Relaxed surfaces of C3AsN3F8 (C2/c)

Miller indices refer to the conventional cell with roughly a = 13.3 Å, b = 10.3 Å, c = 13.9 Å, beta = 115.3°. A slab's termination, or an adsorbate's site, needn't be the most stable one. Unless it was free, the lattice is the bulk crystal's, which may come from another functional.

A (10-1) slab (8 As, 24 C, 64 F and 24 N atoms), relaxed in r2SCAN+rVV10:
120
Lattice="9.9193 0 0 0 13.9354 0 0 0 25.8432" pbc="T T F"
F 8.196 3.044 6.938
F 6.683 10.012 6.938
F 8.482 5.609 7.445
F 6.397 12.576 7.445
F 6.533 1.579 8.126
F 8.346 8.547 8.126
F 6.571 4.065 8.444
C 9.31 5.367 8.4
F 8.308 11.033 8.444
C 5.569 12.335 8.4
As 7.689 2.749 8.546
As 7.19 9.716 8.546
N 0.345 6.236 8.602
N 4.615 13.203 8.602
F 8.977 1.637 8.751
F 5.902 8.605 8.751
N 9.123 4.227 9.093
N 5.756 11.194 9.093
C 1.126 5.926 9.617
F 5.055 6.179 9.588
C 3.834 12.894 9.617
F 9.824 13.147 9.588
F 2.108 6.746 9.847
F 2.851 13.713 9.847
N 3.949 4.296 9.939
N 1.011 11.263 9.939
C 0.065 4.073 10.114
C 4.895 11.041 10.114
F 7.325 2.65 10.237
F 7.581 6.503 10.205
F 7.554 9.618 10.237
F 7.298 13.47 10.205
C 4.913 5.105 10.281
C 0.046 12.073 10.281
N 1.036 4.888 10.425
N 3.923 11.856 10.425
F 2.864 2.432 10.463
F 2.096 9.4 10.463
C 3.847 3.244 10.727
C 1.113 10.212 10.727
F 9.849 3.016 10.837
F 5.03 9.984 10.837
N 5.768 4.923 11.307
N 9.111 11.891 11.307
F 8.986 0.532 11.689
N 4.616 2.908 11.742
F 5.892 7.499 11.689
N 0.344 9.876 11.742
As 7.182 6.373 11.877
As 7.697 13.34 11.877
C 5.567 3.772 11.977
F 8.309 5.076 12.021
C 9.312 10.739 11.977
F 6.57 12.044 12.021
F 6.575 0.59 12.349
F 3.279 6.088 12.349
F 8.304 7.558 12.349
F 1.681 13.055 12.349
F 1.428 1.692 12.91
F 6.388 3.51 12.933
F 3.531 8.66 12.91
F 8.491 10.477 12.933
F 1.615 4.612 13.494
F 6.641 6.082 13.494
F 3.344 11.579 13.494
F 8.238 13.049 13.494
F 3.349 0.125 13.822
F 1.61 7.093 13.822
C 0.607 1.43 13.866
C 4.353 8.398 13.866
As 2.738 5.797 13.966
As 2.222 12.764 13.966
N 9.576 2.293 14.102
N 5.303 9.261 14.102
F 4.027 4.67 14.154
F 0.933 11.638 14.154
N 0.808 0.278 14.537
N 4.151 7.246 14.537
F 4.889 2.186 15.006
F 0.07 9.153 15.006
C 8.807 1.957 15.116
C 6.072 8.925 15.116
N 5.996 0.313 15.418
F 7.824 2.769 15.381
N 8.883 7.281 15.418
F 7.055 9.737 15.381
C 9.873 0.096 15.562
F 2.365 2.551 15.606
F 2.338 5.667 15.638
C 5.006 7.064 15.562
F 2.594 9.519 15.606
F 2.622 12.634 15.638
C 5.024 1.128 15.729
C 9.855 8.096 15.729
N 8.909 0.906 15.904
N 5.97 7.874 15.904
F 7.811 5.424 15.996
F 7.068 12.391 15.996
C 8.793 6.243 16.226
C 6.086 13.211 16.226
F 4.864 5.99 16.255
F 0.095 12.958 16.255
N 4.163 0.975 16.751
N 0.797 7.943 16.751
F 4.017 3.565 17.093
F 0.942 10.532 17.093
N 9.574 5.934 17.241
N 5.305 12.901 17.241
As 2.729 2.453 17.297
As 2.231 9.421 17.297
F 1.611 1.136 17.399
C 0.61 6.802 17.443
F 3.349 8.104 17.399
C 4.35 13.77 17.443
F 1.574 3.623 17.717
F 3.386 10.59 17.717
F 1.438 6.561 18.398
F 3.522 13.528 18.398
F 3.236 2.158 18.905
F 1.724 9.125 18.905

A (20-1) slab (8 As, 24 C, 64 F and 24 N atoms), relaxed in r2SCAN+rVV10:
120
Lattice="9.9193 0 0 -4.9596 12.1651 0 0 0 27.597" pbc="T T F"
F -1.796 9.516 6.866
F 6.653 6.269 7.08
N -1.026 11.549 7.324
F -1.544 4.466 7.432
C -0.937 10.246 7.51
F 4.808 1.348 7.864
C 4.823 0.067 7.996
F 5.94 4.152 8.026
N -0.072 9.592 8.263
F 7.423 1.587 8.43
As 7.201 5.263 8.357
F 6.327 8.29 8.741
N 0.81 11.718 8.803
F -1.637 6.513 8.874
C 0.761 10.379 8.891
N 5.738 6.28 9.545
C 5.528 7.607 9.487
F 3.382 11.756 9.458
F 1.634 9.816 9.658
F 7.592 4.407 9.809
As 7.174 0.76 9.906
F 2.04 3.982 9.908
N 4.579 8.261 10.102
F 3.183 0.389 10.159
F 5.807 1.759 10.25
N 1.012 5.914 10.287
C 4.9 5.642 10.382
F 5.061 4.371 10.509
C 1.094 4.619 10.535
F -3.391 10.689 10.522
F 8.243 1.703 10.824
F -0.042 7.785 10.824
C 3.821 7.49 10.857
C 0.072 6.51 10.966
N 3.928 6.192 11.059
F -0.963 10.457 11.053
F 1.743 11.935 11.247
N 0.338 3.896 11.333
F -2.571 7.834 11.487
F 2.846 8.087 11.475
As -2.255 11.53 11.467
F 3.46 2.385 11.845
N -0.784 5.916 11.818
C -0.596 4.585 11.929
F 1.574 0.551 11.998
F 6.599 5.766 12.508
N 4.129 0.386 12.611
C 4.306 1.722 12.554
F -1.413 3.95 12.694
As -2.187 6.992 12.944
F -2.594 10.606 12.885
N 5.253 2.391 13.15
F 2.889 10.228 13.131
F 1.661 6.441 13.311
F -0.898 8.087 13.268
C 0.051 11.928 13.419
F -0.064 10.65 13.525
N 3.948 12.143 13.511
F 3.317 4.617 13.73
C 3.87 10.844 13.719
C 6.049 1.635 13.878
F 6.602 7.861 13.867
N 5.971 0.335 14.086
F 0.064 1.829 14.072
C -0.051 0.551 14.178
F 0.898 4.392 14.329
F -1.661 6.037 14.286
N 4.667 10.087 14.447
F 7.031 2.25 14.466
F 2.594 1.872 14.712
As 2.187 5.487 14.653
F 1.413 8.529 14.903
C -4.306 10.757 15.043
N -4.129 12.092 14.986
F 3.32 6.712 15.089
F -1.574 11.928 15.599
C 0.596 7.893 15.668
N 0.784 6.562 15.779
F -3.46 10.093 15.752
As 2.255 0.948 16.13
F 7.073 4.391 16.122
F 2.571 4.645 16.11
F 8.176 0.544 16.349
N -0.338 8.583 16.264
F 0.963 2.021 16.544
N 5.992 6.287 16.538
C -0.072 5.968 16.631
C 6.098 4.988 16.74
F 0.042 4.693 16.773
F 1.677 10.775 16.773
F 3.391 1.789 17.075
C -1.094 7.859 17.062
F 4.858 8.107 17.088
C 5.019 6.836 17.215
N -1.012 6.565 17.31
F 4.113 10.72 17.347
F -3.183 12.089 17.438
N 5.34 4.217 17.495
F -2.04 8.496 17.689
As 2.745 11.718 17.691
F 2.327 8.072 17.788
F 8.286 2.663 17.939
F 6.537 0.722 18.139
C 4.392 4.871 18.11
N 4.181 6.199 18.052
C -0.761 2.099 18.706
F 1.637 5.965 18.723
N 9.11 0.76 18.794
F 3.593 4.188 18.856
As 2.718 7.215 19.24
F 2.497 10.891 19.167
N 0.072 2.886 19.334
C 0.137 0.246 19.601
F 3.98 8.326 19.571
F 5.112 11.131 19.733
C 0.937 2.232 20.087
F 1.544 8.013 20.165
N 1.026 0.929 20.273
F 3.266 6.21 20.517
F 1.796 2.962 20.731

A (201) slab (12 As, 36 C, 96 F and 36 N atoms), relaxed in r2SCAN+rVV10:
180
Lattice="9.9193 0 0 -4.9596 16.9436 0 0 0 31.2104" pbc="T T F"
F -2.014 9.697 6.725
N -0.317 8.589 7.631
C -1.125 9.631 7.669
F 3.545 1.251 7.898
F 1.096 0.65 7.983
N -1.136 10.619 8.544
F 1.373 7.58 8.647
C 0.553 8.574 8.606
F 1.82 2.754 8.954
As 2.329 1.123 9.073
F 2.012 16.004 9.113
F -2.284 16.4 9.402
C -0.22 10.5 9.468
N 0.683 9.507 9.565
F 5.078 15.903 9.784
F 3.252 8.96 9.897
F 6.359 7.602 10.042
N 0.299 14.888 9.981
C 1.075 15.953 10.012
F -1.133 7.022 10.114
F 3.381 1.539 10.38
F -0.164 11.423 10.365
N 0.824 0.937 10.579
C 4.928 16.845 10.651
N 5.974 0.034 10.84
F 2.432 11.061 10.791
F -1.449 13.905 10.923
C -0.62 14.889 10.908
F -1.878 9.085 11.139
As 2.152 9.408 11.13
F 2.979 5.202 11.195
As 7.545 7.434 11.245
F 1.649 7.755 11.275
C 0.617 1.868 11.529
F 7.203 5.756 11.492
N 3.948 16.719 11.505
F 1.433 2.865 11.551
C 0.081 16.859 11.743
F -0.173 5.277 11.843
N -0.786 15.836 11.851
N 4.706 4.137 12.096
C 3.894 5.178 12.115
F -3.339 15.262 12.149
F 0.841 9.829 12.175
F 3.322 13.622 12.164
C 8.806 0.792 12.338
N -0.343 1.861 12.414
F 3.277 9.299 12.393
F 0.891 13.071 12.403
F 6.471 7.818 12.533
F 4.944 0.852 12.62
C -0.026 6.19 12.744
N -0.895 7.219 12.71
C 5.602 4.165 13.041
N 3.903 6.196 12.954
F 2.394 0.425 13.053
F 6.46 3.201 13.073
F 7.827 0.74 13.189
F 1.702 15.18 13.253
As 2.196 13.53 13.431
As -2.217 15.709 13.381
F -2.96 11.491 13.472
F -1.721 14.064 13.541
N 0.95 6.04 13.592
C -0.684 8.131 13.681
F -1.508 9.118 13.732
F 2.543 11.877 13.776
C 4.824 6.108 13.871
N 5.726 5.113 13.99
F 8.288 4.615 14.287
F 0.007 11.46 14.274
C 1.054 7.039 14.448
N 5.236 10.417 14.369
C 6.023 11.474 14.374
F -0.935 16.165 14.439
F 1.606 2.952 14.452
F 4.054 2.462 14.622
N 0.275 8.096 14.562
F 3.341 14 14.633
F -3.368 15.603 14.624
F 4.881 7.046 14.75
N 0.794 13.436 14.99
C -0.084 12.422 15.125
F 7.45 6.7 15.191
N 5.977 12.517 15.181
F 2.043 6.975 15.287
F 3.486 9.467 15.344
C 4.321 10.448 15.297
F 3.211 4.537 15.523
As 7.153 5.033 15.519
As 2.766 2.877 15.691
F 6.709 3.373 15.687
F 7.877 0.934 15.923
C 0.639 14.405 15.914
F 1.474 15.386 15.866
F 2.469 1.209 16.019
N -1.017 12.336 16.03
C 5.043 12.431 16.085
N 4.165 11.417 16.22
F 5.038 0.863 16.46
F 5.865 5.448 16.588
F -1.592 9.25 16.586
F 1.619 10.853 16.577
N 4.684 16.757 16.648
C 8.866 0.87 16.762
F 8.313 4.958 16.759
F 5.895 8.689 16.771
C -1.064 13.379 16.837
N -0.276 14.436 16.841
F 1.632 3.294 16.923
F 4.953 13.393 16.937
N 4.194 2.797 17.22
C 5.095 1.801 17.34
F 2.417 12.976 17.434
F -3.452 15.736 17.478
C -4.275 16.723 17.529
N 8.969 1.869 17.618
F 6.681 10.79 17.67
F -1.999 13.362 17.738
As 7.176 9.144 17.83
As 2.764 11.323 17.779
F 2.092 7.169 18.021
F 3.258 9.674 17.958
F 3.46 4.709 18.138
C 4.317 3.745 18.169
F 7.525 7.485 18.157
N 6.017 1.714 18.256
N 0.895 0.691 18.501
C 0.026 1.72 18.467
F 4.976 7.057 18.59
F 3.448 0.091 18.677
N 0.343 6.049 18.797
F 4.069 11.782 18.808
F 1.683 15.554 18.817
C 1.113 7.117 18.873
F 1.638 11.231 19.046
F 4.119 15.024 19.036
C 6.026 2.732 19.095
N 5.213 3.772 19.114
F -1.62 9.591 19.062
F 0.173 2.632 19.367
N 5.746 9.018 19.36
C 4.879 7.994 19.467
F 2.717 2.153 19.718
F -1.433 5.045 19.659
C -0.617 6.041 19.682
N 1.011 8.134 19.706
F 8.27 0.154 19.936
As 2.374 0.475 19.966
F 6.94 2.708 20.015
As 2.808 15.445 20.081
F -3.081 15.768 20.072
C 5.579 9.964 20.303
F 6.409 10.949 20.288
N 3.945 7.875 20.37
F 2.527 13.792 20.42
N -0.824 6.973 20.631
C 0.032 8.008 20.56
F 6.538 6.371 20.83
F 5.124 13.43 20.846
F 1.133 0.888 21.096
F 3.56 0.307 21.169
C 3.885 8.9 21.198
N 4.66 9.965 21.229
F 1.708 15.894 21.314
F -0.119 8.95 21.426
N 4.276 15.346 21.646
C 5.179 14.353 21.742
F 7.243 8.453 21.808
As 7.59 6.786 22.138
F 2.947 8.849 22.098
F 8.1 5.155 22.256
F 8.546 0.329 22.563
C 4.406 16.28 22.604
N -3.824 14.234 22.666
F -1.096 7.26 23.228
F 6.374 6.659 23.312
C -3.835 15.222 23.541
N -4.643 16.264 23.579
F -2.946 15.156 24.486

A (100) slab (8 As, 24 C, 64 F and 24 N atoms), relaxed in r2SCAN+rVV10:
120
Lattice="9.9193 0 0 0 13.3773 0 0 0 26.8674" pbc="T T F"
F 8.531 0.244 7.055
F 1.388 6.933 7.055
F 3.853 6.441 7.323
F 6.066 13.13 7.323
F 6.825 2.054 7.49
F 3.095 8.743 7.49
As 7.306 0.564 8.177
As 2.613 7.253 8.177
F 7.907 5.404 8.925
F 2.012 12.093 8.925
F 2.303 5.808 9.089
F 7.617 12.497 9.089
F 8.358 1.401 9.268
F 1.562 8.09 9.268
N 5.793 0.95 9.648
F 4.857 5.517 9.601
N 4.127 7.638 9.648
F 5.062 12.206 9.601
C 8.844 5.665 9.786
C 1.075 12.354 9.786
F 6.432 3.087 9.88
F 3.488 9.776 9.88
C 4.925 0.018 10.079
N 9.624 4.656 10.119
C 4.994 6.707 10.079
N 0.295 11.345 10.119
N 1.019 0.223 10.218
C 5.6 2.158 10.207
N 8.9 6.911 10.218
C 4.319 8.847 10.207
N 3.947 0.213 10.921
N 5.973 6.901 10.921
N 4.643 2.477 11.036
C 0.621 4.977 10.99
N 5.277 9.165 11.036
C 9.298 11.666 10.99
C 0.086 0.422 11.106
C 9.833 7.111 11.106
C 3.859 1.461 11.339
F 1.456 4.058 11.339
C 6.061 8.149 11.339
F 8.464 10.747 11.339
F 9.909 1.603 11.61
N 0.783 6.187 11.559
F 0.01 8.291 11.61
N 9.136 12.875 11.559
F 3.342 5.754 12.041
F 6.577 12.443 12.041
F 7.357 1.354 12.172
F 2.879 1.725 12.151
F 2.562 8.042 12.172
F 7.04 8.414 12.151
F 6.564 4.24 12.614
F 3.355 10.929 12.614
F 8.994 3.785 12.988
As 2.212 6.592 13.039
F 0.925 10.473 12.988
As 7.707 13.281 13.039
F 8.198 6.063 13.117
F 1.721 12.751 13.117
As 7.707 4.565 13.828
F 1.721 5.095 13.75
As 2.212 11.254 13.828
F 8.198 11.784 13.75
F 8.994 0.684 13.88
F 0.925 7.373 13.88
F 6.564 0.229 14.253
F 3.355 6.918 14.253
F 2.879 2.744 14.716
F 7.357 3.115 14.695
F 7.04 9.432 14.716
F 2.562 9.804 14.695
F 6.577 5.403 14.826
F 3.342 12.092 14.826
F 9.909 2.866 15.257
N 9.136 4.971 15.308
F 0.01 9.555 15.257
N 0.783 11.66 15.308
F 1.456 0.411 15.528
C 3.859 3.008 15.528
F 8.464 7.099 15.528
C 6.061 9.697 15.528
N 4.643 1.992 15.831
C 0.086 4.047 15.761
N 5.277 8.681 15.831
C 9.833 10.736 15.761
N 3.947 4.256 15.946
C 9.298 6.181 15.878
N 5.973 10.945 15.946
C 0.621 12.869 15.878
N 1.019 4.246 16.649
N 8.9 10.935 16.649
C 5.6 2.311 16.661
N 0.295 6.501 16.748
C 4.319 8.999 16.661
N 9.624 13.19 16.748
C 4.925 4.451 16.789
C 4.994 11.139 16.789
F 6.432 1.382 16.987
F 3.488 8.07 16.987
C 1.075 5.492 17.081
C 8.844 12.181 17.081
N 5.793 3.519 17.22
N 4.127 10.208 17.22
F 5.062 5.641 17.266
F 4.857 12.329 17.266
F 8.358 3.068 17.599
F 1.562 9.757 17.599
F 7.617 5.349 17.778
F 2.303 12.038 17.778
F 2.012 5.753 17.942
F 7.907 12.442 17.942
As 7.306 3.905 18.69
As 2.613 10.594 18.69
F 6.825 2.415 19.378
F 3.095 9.103 19.378
F 6.066 4.716 19.545
F 3.853 11.405 19.545
F 8.531 4.225 19.813
F 1.388 10.913 19.813
